Relaxed structures: P63/mmc Mg(10-10) on Fm-3m NbC(100)

3 cells of Mg(10-10) on 5 of NbC(100), with [1-210] along [011]; the film is strained by +0.7% and +0.7% in the plane and −0.4% along its normal. The learned potential PET-MAD placed the film on the substrate, for up to three pairs of terminations. DFT then relaxed up to 6 Å on each side of the interface, with the rest of the substrate held and the rest of the film rigid, and the same atoms of each slab alone.

The interface (C30Mg30Nb30), relaxed in r2SCAN+rVV10:
90
Lattice="3.1643 0 0 0 15.8217 0 0 0 38.4" pbc="T T F"
C 0.004 0 6.693
C 0.004 3.164 6.693
C 0.004 6.329 6.693
C 0.004 9.493 6.693
C 0.004 12.657 6.693
Nb 1.586 1.585 6.91
Nb 1.586 4.749 6.91
Nb 1.586 7.913 6.91
Nb 1.586 11.078 6.91
Nb 1.586 14.242 6.91
Nb 0.002 0 9.03
C 1.584 1.581 8.975
Nb 0.002 3.164 9.03
C 1.584 4.746 8.975
Nb 0.002 6.329 9.03
C 1.584 7.91 8.975
Nb 0.002 9.493 9.03
C 1.584 11.075 8.975
Nb 0.002 12.657 9.03
C 1.584 14.239 8.975
C 0 0 11.227
Nb 1.582 1.582 11.227
C 0 3.164 11.227
Nb 1.582 4.747 11.227
C 0 6.329 11.227
Nb 1.582 7.911 11.227
C 0 9.493 11.227
Nb 1.582 11.075 11.227
C 0 12.657 11.227
Nb 1.582 14.239 11.227
C 1.582 1.579 13.443
C 1.582 4.746 13.439
C 1.582 7.912 13.439
C 1.582 11.079 13.443
C 1.582 14.24 13.442
Nb 0 0.005 13.483
Nb 0.001 3.162 13.485
Nb 0 6.329 13.489
Nb 0.001 9.497 13.485
Nb 0 12.653 13.482
Nb 1.582 1.565 15.676
C 0 3.158 15.698
Nb 1.582 4.756 15.677
C 0 6.328 15.714
Nb 1.582 7.9 15.677
C 0 9.499 15.698
Nb 1.582 11.09 15.676
C 0 12.66 15.707
Nb 1.582 14.239 15.685
C 0 15.819 15.708
Nb 0 0.008 17.825
Nb 0 3.125 17.79
Nb 3.163 6.328 17.824
Nb 0 9.531 17.79
Nb 0 12.648 17.825
C 1.582 4.743 17.937
C 1.582 7.913 17.937
C 1.582 1.575 18.002
C 1.582 11.08 18.002
C 1.582 14.239 17.953
Mg 1.58 4.458 20.094
Mg 1.58 8.196 20.094
Mg 1.579 14.237 20.154
Mg 1.585 1.445 20.324
Mg 1.586 11.209 20.323
Mg 3.162 6.327 21.576
Mg 3.162 3.486 22.658
Mg 3.163 9.17 22.659
Mg 3.161 14.241 22.78
Mg 1.579 1.009 23.676
Mg 1.579 11.649 23.674
Mg 1.58 6.329 23.961
Mg 1.579 3.692 25.578
Mg 1.579 8.966 25.578
Mg 1.579 14.24 25.578
Mg 3.162 1.055 26.482
Mg 3.162 6.329 26.482
Mg 3.162 11.603 26.482
Mg 3.16 3.693 28.337
Mg 3.16 8.967 28.337
Mg 3.16 14.241 28.337
Mg 1.576 1.054 29.169
Mg 1.576 6.328 29.169
Mg 1.576 11.602 29.169
Mg 1.576 3.69 31.107
Mg 1.576 8.963 31.107
Mg 1.576 14.237 31.107
Mg 3.158 1.052 31.842
Mg 3.158 6.326 31.842
Mg 3.158 11.6 31.842

The strained slab of P63/mmc Mg(10-10) alone (Mg30), relaxed in r2SCAN+rVV10:
30
Lattice="3.1643 0 0 0 15.8217 0 0 0 25.6" pbc="T T F"
Mg 1.577 3.693 6.989
Mg 1.577 8.967 6.989
Mg 1.577 14.241 6.989
Mg 3.159 1.055 7.724
Mg 3.159 6.329 7.724
Mg 3.159 11.603 7.724
Mg 3.159 3.692 9.661
Mg 3.159 8.966 9.661
Mg 3.159 14.24 9.661
Mg 1.578 1.055 10.494
Mg 1.578 6.329 10.494
Mg 1.578 11.603 10.494
Mg 1.578 3.692 12.347
Mg 1.578 8.966 12.347
Mg 1.578 14.24 12.347
Mg 3.16 1.055 13.251
Mg 3.16 6.329 13.251
Mg 3.16 11.603 13.251
Mg 3.159 3.693 15.106
Mg 3.159 8.967 15.106
Mg 3.159 14.241 15.106
Mg 1.575 1.054 15.938
Mg 1.575 6.328 15.938
Mg 1.575 11.602 15.938
Mg 1.575 3.69 17.876
Mg 1.575 8.964 17.876
Mg 1.575 14.238 17.876
Mg 3.157 1.052 18.611
Mg 3.157 6.326 18.611
Mg 3.157 11.6 18.611
